Relaxed structures from a DFT study of a neutral B atom on C's site in H-covered 4H-SiC(11-20)

They can include metastable forms and reference structures, such as a clean host or a free molecule. Learned potentials proposed many of the starting structures, and made any amorphous part.

A slab (BC63H32Si64, net moment 1 μB), relaxed in r2SCAN+rVV10 with the first 32 atoms held:
160
Lattice="10.6518 0 0 0 10.0684 0 0 0 25" pbc="T T F"
H 2.848 2.021 6
H 8.174 2.021 6
H 1.073 4.538 6
H 6.399 4.538 6
H 4.253 7.055 6
H 9.579 7.055 6
H 0.702 9.572 6
H 6.028 9.572 6
H 0.509 2.25 6.335
H 5.835 2.25 6.335
H 4.06 4.767 6.335
H 9.386 4.767 6.335
H 1.266 7.284 6.335
H 6.592 7.284 6.335
H 3.041 9.801 6.335
H 8.367 9.801 6.335
Si 0 0 7.217
Si 5.326 0 7.217
C 0 1.89 7.217
C 5.326 1.89 7.217
Si 3.551 2.517 7.217
Si 8.877 2.517 7.217
C 3.551 4.407 7.217
C 8.877 4.407 7.217
Si 1.775 5.034 7.217
Si 7.101 5.034 7.217
C 1.775 6.924 7.217
C 7.101 6.924 7.217
Si 3.551 7.551 7.217
Si 8.877 7.551 7.217
C 3.551 9.441 7.217
C 8.877 9.441 7.217
Si 2.655 0.006 8.74
Si 7.981 0.004 8.742
C 2.663 1.895 8.743
C 7.989 1.895 8.745
Si 0.893 2.52 8.741
Si 6.218 2.519 8.743
C 0.888 4.402 8.742
C 6.217 4.401 8.744
Si 4.447 5.038 8.727
Si 9.772 5.039 8.738
C 4.44 6.928 8.74
C 9.765 6.929 8.744
Si 0.884 7.557 8.74
Si 6.21 7.556 8.74
C 0.884 9.437 8.745
C 6.21 9.437 8.746
C 3.551 4.405 10.245
Si 5.325 0 10.284
Si 10.651 0.002 10.281
C 0.003 1.894 10.279
C 5.329 1.893 10.281
Si 3.552 2.515 10.285
Si 8.88 2.516 10.282
C 8.879 4.403 10.276
Si 1.779 5.038 10.272
Si 7.104 5.037 10.277
C 1.776 6.93 10.277
C 7.103 6.926 10.277
Si 3.551 7.562 10.274
Si 8.876 7.553 10.28
C 3.549 9.439 10.273
C 8.875 9.44 10.279
Si 7.993 0.001 11.822
C 2.662 1.862 11.811
C 7.995 1.895 11.822
Si 0.898 2.509 11.821
Si 6.212 2.512 11.826
C 0.884 4.402 11.808
C 6.222 4.401 11.822
Si 9.757 5.036 11.817
Si 4.429 5.065 11.766
C 9.763 6.926 11.819
C 4.445 6.95 11.802
Si 0.886 7.558 11.813
Si 6.221 7.554 11.818
C 0.885 9.436 11.818
C 6.221 9.435 11.818
Si 2.665 10.054 11.817
Si 1.732 5.073 13.343
C 0.009 1.893 13.363
C 5.352 1.861 13.366
Si 3.555 2.46 13.367
Si 8.883 2.515 13.363
B 3.599 4.379 13.388
C 8.882 4.404 13.363
Si 7.095 5.036 13.369
C 1.765 6.945 13.358
C 7.102 6.929 13.364
Si 3.566 7.539 13.37
Si 8.88 7.551 13.362
C 3.557 9.428 13.365
C 8.882 9.438 13.362
Si 0.008 10.066 13.362
Si 5.341 10.051 13.365
Si 7.998 0.003 14.903
C 2.668 1.863 14.924
C 8.001 1.895 14.904
Si 0.906 2.509 14.901
Si 6.22 2.516 14.904
C 0.907 4.401 14.907
C 6.244 4.403 14.923
Si 9.768 5.038 14.903
C 9.77 6.926 14.902
C 4.454 6.952 14.931
Si 0.893 7.555 14.909
Si 6.225 7.555 14.913
C 0.891 9.434 14.903
C 6.227 9.436 14.907
Si 2.67 10.054 14.915
Si 4.453 5.057 14.977
Si 0.005 0.003 16.439
Si 5.33 0.003 16.442
C 0.008 1.892 16.441
C 5.333 1.892 16.446
Si 3.564 2.522 16.448
Si 8.893 2.522 16.438
C 1.79 6.927 16.444
C 7.118 6.924 16.45
Si 8.883 7.558 16.442
C 8.887 9.439 16.442
C 3.565 4.405 16.513
C 8.897 4.403 16.451
Si 1.799 5.039 16.452
Si 7.125 5.037 16.454
Si 3.562 7.564 16.458
C 3.561 9.438 16.458
C 7.984 1.887 17.947
C 0.872 4.387 17.949
C 9.794 6.923 17.949
C 0.922 9.422 17.943
C 6.252 9.423 17.944
Si 2.667 0.018 17.977
Si 7.996 0.016 17.967
C 2.654 1.887 17.959
Si 0.902 2.524 17.965
Si 6.231 2.525 17.967
C 6.209 4.388 17.96
Si 4.461 5.051 18.023
Si 9.784 5.051 17.975
C 4.469 6.924 17.97
Si 0.894 7.561 17.965
Si 6.222 7.561 17.972
H 8.493 2.258 18.845
H 9.286 7.296 18.846
H 0.404 9.769 18.848
H 3.157 2.264 18.857
H 1.394 4.728 18.853
H 6.737 4.721 18.864
H 3.97 7.31 18.867
H 5.738 9.771 18.85
H 0.206 2.054 19.201
H 5.542 2.05 19.205
H 9.089 4.589 19.212
H 1.585 7.091 19.204
H 6.918 7.095 19.209
H 3.349 9.618 19.219
H 8.686 9.619 19.206
H 3.814 4.603 19.293

A slab (BC63H32Si64, net moment 1 μB), relaxed in r2SCAN+rVV10 with the first 32 atoms held:
160
Lattice="10.6518 0 0 0 10.0684 0 0 0 25" pbc="T T F"
H 2.848 2.021 6
H 8.174 2.021 6
H 1.073 4.538 6
H 6.399 4.538 6
H 4.253 7.055 6
H 9.579 7.055 6
H 0.702 9.572 6
H 6.028 9.572 6
H 0.509 2.25 6.335
H 5.835 2.25 6.335
H 4.06 4.767 6.335
H 9.386 4.767 6.335
H 1.266 7.284 6.335
H 6.592 7.284 6.335
H 3.041 9.801 6.335
H 8.367 9.801 6.335
Si 0 0 7.217
Si 5.326 0 7.217
C 0 1.89 7.217
C 5.326 1.89 7.217
Si 3.551 2.517 7.217
Si 8.877 2.517 7.217
C 3.551 4.407 7.217
C 8.877 4.407 7.217
Si 1.775 5.034 7.217
Si 7.101 5.034 7.217
C 1.775 6.924 7.217
C 7.101 6.924 7.217
Si 3.551 7.551 7.217
Si 8.877 7.551 7.217
C 3.551 9.441 7.217
C 8.877 9.441 7.217
Si 2.654 0.005 8.74
Si 7.979 0.005 8.741
C 2.663 1.896 8.745
C 7.987 1.895 8.744
Si 0.891 2.521 8.74
Si 6.217 2.521 8.741
C 0.891 4.4 8.744
C 6.217 4.403 8.746
Si 4.446 5.038 8.742
Si 9.773 5.037 8.742
C 4.444 6.929 8.741
C 9.765 6.928 8.742
Si 0.884 7.556 8.726
Si 6.211 7.556 8.739
C 0.884 9.436 8.743
C 6.21 9.437 8.746
C 1.779 6.925 10.242
Si 5.324 0.003 10.282
Si 10.644 0.008 10.273
C 5.327 1.896 10.28
C 10.646 1.89 10.269
Si 3.552 2.521 10.283
Si 8.877 2.519 10.281
C 3.552 4.409 10.28
C 8.877 4.406 10.279
Si 1.773 5.031 10.285
Si 7.103 5.035 10.283
C 7.104 6.928 10.278
Si 3.551 7.553 10.273
Si 8.879 7.554 10.277
C 3.548 9.439 10.278
C 8.873 9.438 10.279
Si 2.663 0.009 11.814
Si 7.993 0.001 11.823
C 2.663 1.894 11.817
C 7.991 1.895 11.821
Si 0.88 2.499 11.814
Si 6.215 2.52 11.82
C 0.877 4.367 11.805
C 6.213 4.407 11.821
Si 4.431 5.034 11.827
Si 9.768 5.027 11.823
C 4.446 6.931 11.813
C 9.766 6.923 11.821
Si 0.905 7.579 11.761
Si 6.226 7.555 11.819
C 6.214 9.44 11.82
C 0.883 9.461 11.807
Si 3.595 7.606 13.348
Si 5.338 0.014 13.36
C 5.334 1.897 13.36
C 10.649 1.886 13.364
Si 3.551 2.505 13.361
Si 8.877 2.516 13.364
C 3.558 4.38 13.361
C 8.875 4.404 13.365
Si 1.748 4.974 13.369
Si 7.099 5.034 13.362
B 1.742 6.903 13.388
C 7.103 6.929 13.363
Si 8.891 7.549 13.37
C 8.876 9.435 13.365
C 3.559 9.471 13.361
Si 0.002 10.062 13.369
Si 2.654 0.006 14.91
Si 7.989 0.002 14.906
C 2.658 1.894 14.903
C 7.987 1.896 14.904
Si 0.875 2.5 14.917
Si 6.212 2.521 14.902
C 0.87 4.367 14.925
C 6.207 4.409 14.9
Si 4.423 5.035 14.897
Si 9.762 5.031 14.911
C 4.427 6.931 14.906
C 9.745 6.925 14.926
Si 6.215 7.557 14.902
C 6.209 9.44 14.901
C 0.873 9.464 14.93
Si 0.882 7.576 14.98
Si 5.312 0.004 16.438
C 5.315 1.893 16.438
Si 3.546 2.526 16.436
Si 8.871 2.525 16.445
C 3.539 4.408 16.442
C 8.863 4.405 16.449
Si 1.764 5.034 16.449
Si 7.095 5.037 16.44
C 7.088 6.926 16.448
C 3.543 9.438 16.445
Si 10.635 0.011 16.461
C 10.634 1.889 16.462
C 1.765 6.925 16.514
Si 3.531 7.558 16.451
Si 8.86 7.558 16.455
C 8.866 9.438 16.451
C 2.638 1.89 17.947
C 6.175 4.387 17.941
C 6.228 9.424 17.942
Si 2.65 0.017 17.971
Si 7.971 0.018 17.972
C 7.957 1.889 17.951
Si 0.883 2.526 17.976
Si 6.206 2.526 17.963
C 0.849 4.386 17.955
Si 4.431 5.05 17.967
Si 9.755 5.047 17.976
C 4.448 6.922 17.955
C 9.761 6.921 17.97
Si 0.864 7.563 18.021
Si 6.196 7.562 17.971
C 0.903 9.426 17.964
H 3.149 2.261 18.843
H 8.465 2.261 18.848
H 6.69 4.735 18.847
H 5.71 9.774 18.845
H 1.361 4.74 18.86
H 3.933 7.289 18.85
H 9.238 7.28 18.864
H 0.4 9.794 18.869
H 0.203 2.052 19.219
H 5.511 2.055 19.199
H 3.741 4.584 19.205
H 9.065 4.576 19.213
H 6.892 7.094 19.207
H 3.347 9.625 19.207
H 8.658 9.621 19.213
H 1.518 7.113 19.289

A slab (BC63H32Si64, net moment 1 μB), relaxed in r2SCAN+rVV10 with the first 32 atoms held:
160
Lattice="10.6518 0 0 0 10.0684 0 0 0 25" pbc="T T F"
H 2.848 2.021 6
H 8.174 2.021 6
H 1.073 4.538 6
H 6.399 4.538 6
H 4.253 7.055 6
H 9.579 7.055 6
H 0.702 9.572 6
H 6.028 9.572 6
H 0.509 2.25 6.335
H 5.835 2.25 6.335
H 4.06 4.767 6.335
H 9.386 4.767 6.335
H 1.266 7.284 6.335
H 6.592 7.284 6.335
H 3.041 9.801 6.335
H 8.367 9.801 6.335
Si 0 0 7.217
Si 5.326 0 7.217
C 0 1.89 7.217
C 5.326 1.89 7.217
Si 3.551 2.517 7.217
Si 8.877 2.517 7.217
C 3.551 4.407 7.217
C 8.877 4.407 7.217
Si 1.775 5.034 7.217
Si 7.101 5.034 7.217
C 1.775 6.924 7.217
C 7.101 6.924 7.217
Si 3.551 7.551 7.217
Si 8.877 7.551 7.217
C 3.551 9.441 7.217
C 8.877 9.441 7.217
Si 2.652 0.004 8.741
Si 7.977 0.003 8.741
C 2.661 1.895 8.746
C 7.986 1.894 8.744
Si 0.892 2.518 8.742
Si 6.214 2.519 8.744
C 0.9 4.399 8.745
C 6.215 4.399 8.716
Si 4.451 5.039 8.742
Si 9.78 5.038 8.736
C 4.436 6.93 8.749
C 9.766 6.928 8.743
Si 0.881 7.556 8.74
Si 6.21 7.561 8.736
C 0.882 9.436 8.747
C 6.207 9.434 8.741
Si 7.113 5.054 10.239
Si 10.644 0.002 10.283
C 5.314 1.86 10.266
C 10.65 1.894 10.28
Si 3.554 2.51 10.288
Si 8.871 2.517 10.284
C 3.555 4.401 10.285
C 8.9 4.404 10.264
Si 1.766 5.037 10.29
C 1.764 6.925 10.284
C 7.103 6.951 10.265
Si 3.537 7.555 10.281
Si 8.871 7.557 10.276
C 3.536 9.435 10.282
C 8.873 9.437 10.277
Si 5.315 10.052 10.277
C 2.654 1.893 11.825
C 7.997 1.863 11.82
Si 0.877 2.516 11.823
Si 6.2 2.46 11.824
C 0.876 4.404 11.828
B 6.235 4.379 11.807
Si 9.743 5.037 11.82
C 4.41 6.946 11.833
C 9.748 6.93 11.825
Si 6.21 7.54 11.82
Si 0.874 7.551 11.825
C 0.876 9.438 11.824
C 6.202 9.428 11.825
Si 2.652 10.067 11.824
Si 7.985 10.052 11.82
Si 4.378 5.071 11.861
Si 10.638 0.001 13.362
C 5.305 1.863 13.38
C 10.638 1.896 13.364
Si 3.54 2.51 13.368
Si 8.854 2.512 13.359
C 3.519 4.403 13.389
C 8.859 4.402 13.365
Si 1.745 5.035 13.375
Si 7.07 5.07 13.434
C 1.755 6.926 13.369
C 7.089 6.951 13.391
Si 3.529 7.559 13.375
Si 8.866 7.555 13.369
C 3.529 9.437 13.37
C 8.865 9.436 13.369
Si 5.309 10.054 13.371
Si 2.644 0.005 14.907
Si 7.97 0.002 14.904
C 2.644 1.897 14.908
C 7.97 1.896 14.903
Si 0.868 2.516 14.905
Si 6.192 2.515 14.906
C 0.861 4.404 14.911
C 6.188 4.406 14.949
Si 4.414 5.04 14.925
Si 9.739 5.039 14.916
C 4.418 6.932 14.912
C 9.745 6.928 14.911
Si 0.868 7.553 14.908
Si 6.194 7.562 14.92
C 0.869 9.44 14.904
C 6.194 9.44 14.914
Si 5.3 0.007 16.445
Si 10.626 0.003 16.439
C 10.627 1.892 16.444
Si 3.534 2.525 16.444
Si 8.858 2.523 16.44
Si 1.756 5.039 16.449
C 1.757 6.927 16.447
Si 3.526 7.56 16.446
Si 8.85 7.559 16.445
C 3.53 9.441 16.448
C 8.856 9.44 16.445
C 5.302 1.895 16.451
C 3.524 4.406 16.459
C 8.851 4.405 16.454
Si 7.081 5.038 16.475
C 7.082 6.926 16.458
C 0.837 4.387 17.949
C 0.892 9.423 17.943
C 6.218 9.425 17.949
Si 2.637 0.017 17.971
Si 7.964 0.017 17.97
C 2.622 1.889 17.952
C 7.95 1.889 17.95
Si 0.869 2.524 17.966
Si 6.195 2.524 17.975
C 6.162 4.388 17.976
Si 4.416 5.052 17.985
Si 9.746 5.051 17.976
C 4.433 6.925 17.957
C 9.761 6.923 17.953
Si 0.861 7.562 17.968
Si 6.185 7.564 17.976
H 8.461 2.26 18.846
H 0.376 9.772 18.848
H 3.128 2.26 18.851
H 1.353 4.732 18.855
H 6.664 4.727 18.892
H 3.924 7.299 18.853
H 9.253 7.295 18.851
H 5.707 9.777 18.855
H 5.51 2.044 19.213
H 0.178 2.054 19.204
H 3.721 4.595 19.224
H 9.056 4.588 19.216
H 1.552 7.092 19.207
H 6.873 7.096 19.218
H 3.323 9.621 19.212
H 8.653 9.621 19.209

A slab (BC63H32Si64, net moment 1 μB), relaxed in r2SCAN+rVV10 with the first 32 atoms held:
160
Lattice="10.6518 0 0 0 10.0684 0 0 0 25" pbc="T T F"
H 2.848 2.021 6
H 8.174 2.021 6
H 1.073 4.538 6
H 6.399 4.538 6
H 4.253 7.055 6
H 9.579 7.055 6
H 0.702 9.572 6
H 6.028 9.572 6
H 0.509 2.25 6.335
H 5.835 2.25 6.335
H 4.06 4.767 6.335
H 9.386 4.767 6.335
H 1.266 7.284 6.335
H 6.592 7.284 6.335
H 3.041 9.801 6.335
H 8.367 9.801 6.335
Si 0 0 7.217
Si 5.326 0 7.217
C 0 1.89 7.217
C 5.326 1.89 7.217
Si 3.551 2.517 7.217
Si 8.877 2.517 7.217
C 3.551 4.407 7.217
C 8.877 4.407 7.217
Si 1.775 5.034 7.217
Si 7.101 5.034 7.217
C 1.775 6.924 7.217
C 7.101 6.924 7.217
Si 3.551 7.551 7.217
Si 8.877 7.551 7.217
C 3.551 9.441 7.217
C 8.877 9.441 7.217
Si 2.653 0.013 8.733
Si 7.984 0.004 8.743
C 2.659 1.892 8.736
C 7.994 1.895 8.748
Si 0.895 2.522 8.739
Si 6.221 2.521 8.743
C 0.891 4.402 8.746
C 6.221 4.403 8.749
Si 4.445 5.033 8.743
Si 9.774 5.037 8.741
C 4.442 6.925 8.714
C 9.758 6.928 8.745
Si 0.88 7.555 8.736
Si 6.207 7.554 8.742
C 0.883 9.435 8.745
C 6.214 9.435 8.749
Si 3.548 7.577 10.236
Si 0.009 0.002 10.285
Si 5.327 0.003 10.282
C 0.012 1.894 10.283
C 5.337 1.891 10.282
Si 3.554 2.501 10.275
Si 8.89 2.52 10.284
C 3.551 4.367 10.265
C 8.887 4.408 10.283
Si 1.79 5.03 10.279
Si 7.104 5.031 10.291
C 1.764 6.925 10.264
C 7.1 6.927 10.289
Si 8.889 7.557 10.291
C 8.882 9.44 10.284
C 3.545 9.466 10.263
Si 8.015 0.012 11.827
C 2.676 1.889 11.828
C 8.013 1.895 11.826
Si 0.903 2.517 11.823
Si 6.231 2.504 11.824
C 0.903 4.405 11.824
C 6.24 4.376 11.827
Si 4.437 4.976 11.818
Si 9.779 5.035 11.823
B 4.421 6.903 11.811
C 9.78 6.93 11.827
Si 0.914 7.55 11.82
C 0.901 9.436 11.825
C 6.235 9.466 11.831
Si 2.677 10.066 11.824
Si 6.274 7.599 11.858
Si 0.021 0.002 13.366
Si 5.344 0.011 13.376
C 0.018 1.895 13.367
C 5.343 1.895 13.37
Si 3.56 2.502 13.375
Si 8.894 2.52 13.365
C 3.558 4.372 13.385
C 8.893 4.408 13.366
Si 1.797 5.029 13.363
Si 7.112 5.034 13.36
C 1.798 6.926 13.368
C 7.134 6.93 13.385
Si 3.586 7.59 13.438
Si 8.909 7.556 13.373
C 8.895 9.441 13.368
C 3.563 9.466 13.387
Si 2.676 0.013 14.923
Si 8.006 0.006 14.907
C 2.675 1.895 14.921
C 8.006 1.899 14.905
Si 0.904 2.521 14.907
Si 6.23 2.523 14.905
C 0.905 4.409 14.906
C 6.23 4.411 14.905
Si 4.452 5.036 14.908
Si 9.783 5.038 14.904
C 9.79 6.931 14.911
Si 0.913 7.557 14.916
Si 6.236 7.554 14.923
C 0.905 9.44 14.908
C 6.231 9.441 14.91
C 4.46 6.931 14.955
Si 0.012 0.007 16.443
Si 5.339 0.007 16.447
C 0.013 1.895 16.446
C 5.34 1.896 16.446
Si 3.571 2.528 16.448
Si 8.897 2.527 16.439
C 8.894 4.408 16.445
Si 1.799 5.039 16.443
Si 7.124 5.04 16.441
Si 8.894 7.562 16.447
C 8.895 9.442 16.447
C 3.568 4.409 16.454
C 1.8 6.929 16.455
C 7.128 6.929 16.457
Si 3.568 7.562 16.478
C 3.569 9.442 16.46
C 7.989 1.892 17.949
C 0.878 4.39 17.945
C 6.207 4.39 17.945
C 0.93 9.426 17.948
C 6.259 9.425 17.949
Si 2.675 0.022 17.981
Si 8.003 0.02 17.971
C 2.661 1.893 17.958
Si 0.908 2.529 17.967
Si 6.237 2.529 17.966
Si 4.462 5.051 17.979
Si 9.786 5.052 17.969
C 4.477 6.925 17.984
C 9.802 6.925 17.955
Si 0.9 7.564 17.974
Si 6.232 7.562 17.98
H 8.498 2.264 18.846
H 6.725 4.737 18.849
H 3.164 2.267 18.857
H 1.392 4.738 18.851
H 3.984 7.287 18.893
H 9.29 7.294 18.852
H 0.412 9.774 18.852
H 5.746 9.775 18.855
H 0.216 2.06 19.206
H 5.548 2.059 19.206
H 3.777 4.577 19.217
H 9.097 4.588 19.209
H 1.591 7.096 19.213
H 6.929 7.099 19.217
H 3.358 9.626 19.223
H 8.694 9.625 19.21

A slab (BC63H31Si64), relaxed in r2SCAN+rVV10 with the first 32 atoms held:
159
Lattice="10.6518 0 0 0 10.0684 0 0 0 25" pbc="T T F"
H 2.848 2.021 6
H 8.174 2.021 6
H 1.073 4.538 6
H 6.399 4.538 6
H 4.253 7.055 6
H 9.579 7.055 6
H 0.702 9.572 6
H 6.028 9.572 6
H 0.509 2.25 6.335
H 5.835 2.25 6.335
H 4.06 4.767 6.335
H 9.386 4.767 6.335
H 1.266 7.284 6.335
H 6.592 7.284 6.335
H 3.041 9.801 6.335
H 8.367 9.801 6.335
Si 0 0 7.217
Si 5.326 0 7.217
C 0 1.89 7.217
C 5.326 1.89 7.217
Si 3.551 2.517 7.217
Si 8.877 2.517 7.217
C 3.551 4.407 7.217
C 8.877 4.407 7.217
Si 1.775 5.034 7.217
Si 7.101 5.034 7.217
C 1.775 6.924 7.217
C 7.101 6.924 7.217
Si 3.551 7.551 7.217
Si 8.877 7.551 7.217
C 3.551 9.441 7.217
C 8.877 9.441 7.217
Si 2.654 0.004 8.739
Si 7.98 0.004 8.739
C 2.663 1.895 8.744
C 7.988 1.895 8.743
Si 0.892 2.521 8.74
Si 6.218 2.521 8.74
C 0.892 4.402 8.744
C 6.217 4.401 8.743
Si 4.447 5.038 8.74
Si 9.774 5.038 8.738
C 4.439 6.929 8.742
C 9.765 6.929 8.741
Si 0.883 7.555 8.738
Si 6.209 7.555 8.738
C 0.884 9.436 8.744
C 6.209 9.436 8.744
Si 5.322 0.001 10.278
Si 10.648 0.001 10.278
C 0.001 1.894 10.276
C 5.327 1.894 10.278
Si 3.553 2.519 10.281
Si 8.879 2.518 10.279
C 3.554 4.406 10.278
C 8.88 4.405 10.274
Si 1.779 5.035 10.278
Si 7.105 5.035 10.276
C 1.775 6.928 10.274
C 7.101 6.928 10.272
Si 3.548 7.553 10.278
Si 8.874 7.553 10.276
C 3.547 9.44 10.276
C 8.873 9.439 10.274
Si 2.663 0.002 11.815
Si 7.988 0 11.813
C 2.665 1.896 11.819
C 7.99 1.893 11.816
Si 0.889 2.517 11.815
Si 6.214 2.516 11.818
C 0.89 4.404 11.814
C 6.214 4.403 11.811
Si 4.44 5.036 11.818
Si 9.766 5.034 11.811
C 4.438 6.929 11.814
C 9.764 6.927 11.81
Si 0.888 7.552 11.811
Si 6.213 7.552 11.809
C 0.887 9.439 11.813
C 6.212 9.439 11.813
Si 0.001 0.001 13.35
C 8.876 4.402 13.348
Si 1.778 5.035 13.35
Si 7.101 5.034 13.344
C 1.776 6.929 13.349
C 7.1 6.926 13.344
Si 8.876 7.549 13.346
C 8.877 9.437 13.35
Si 5.326 0.002 13.351
C 0.002 1.894 13.354
C 5.328 1.895 13.361
Si 3.554 2.521 13.359
Si 8.877 2.515 13.355
C 3.553 4.408 13.36
Si 3.55 7.553 13.351
C 3.551 9.441 13.353
Si 2.665 0.012 14.889
C 2.672 1.905 14.901
C 7.991 1.891 14.896
Si 0.893 2.518 14.892
Si 6.218 2.514 14.906
C 0.889 4.404 14.883
C 6.205 4.4 14.879
Si 4.436 5.043 14.905
Si 9.768 5.031 14.88
C 4.435 6.935 14.893
C 9.765 6.923 14.879
Si 0.884 7.554 14.882
Si 6.213 7.553 14.878
C 0.892 9.441 14.885
C 6.214 9.438 14.885
Si 7.99 10.067 14.888
Si 0.001 0.002 16.42
C 0.002 1.89 16.428
C 5.331 1.879 16.45
Si 3.564 2.531 16.448
Si 8.882 2.512 16.433
C 3.538 4.416 16.447
C 8.886 4.396 16.413
Si 1.76 5.041 16.424
Si 7.126 5.051 16.407
C 1.767 6.929 16.422
C 7.11 6.933 16.401
Si 3.529 7.575 16.415
Si 8.876 7.554 16.409
C 8.889 9.427 16.415
C 3.546 9.451 16.427
Si 5.327 10.051 16.429
C 2.645 1.895 17.947
B 6.032 4.301 17.869
C 0.839 4.388 17.928
Si 9.747 5.047 17.943
C 9.774 6.919 17.925
C 4.412 6.989 17.942
Si 6.199 7.521 17.925
Si 0.875 7.559 17.947
C 0.914 9.422 17.927
C 6.26 9.383 17.925
Si 2.657 0.022 17.956
C 8.017 1.829 17.954
Si 0.889 2.527 17.953
Si 8.012 10.032 17.954
Si 6.243 2.389 18.05
Si 4.293 5.135 18.059
H 8.535 2.193 18.848
H 1.347 4.743 18.833
H 9.261 7.29 18.82
H 3.938 7.45 18.816
H 5.746 9.719 18.834
H 0.397 9.773 18.83
H 3.149 2.26 18.85
H 6.87 6.959 19.142
H 5.571 1.782 19.238
H 0.204 2.054 19.193
H 9.01 4.584 19.159
H 3.468 4.748 19.238
H 1.564 7.083 19.184
H 8.691 9.539 19.188
H 3.348 9.63 19.195
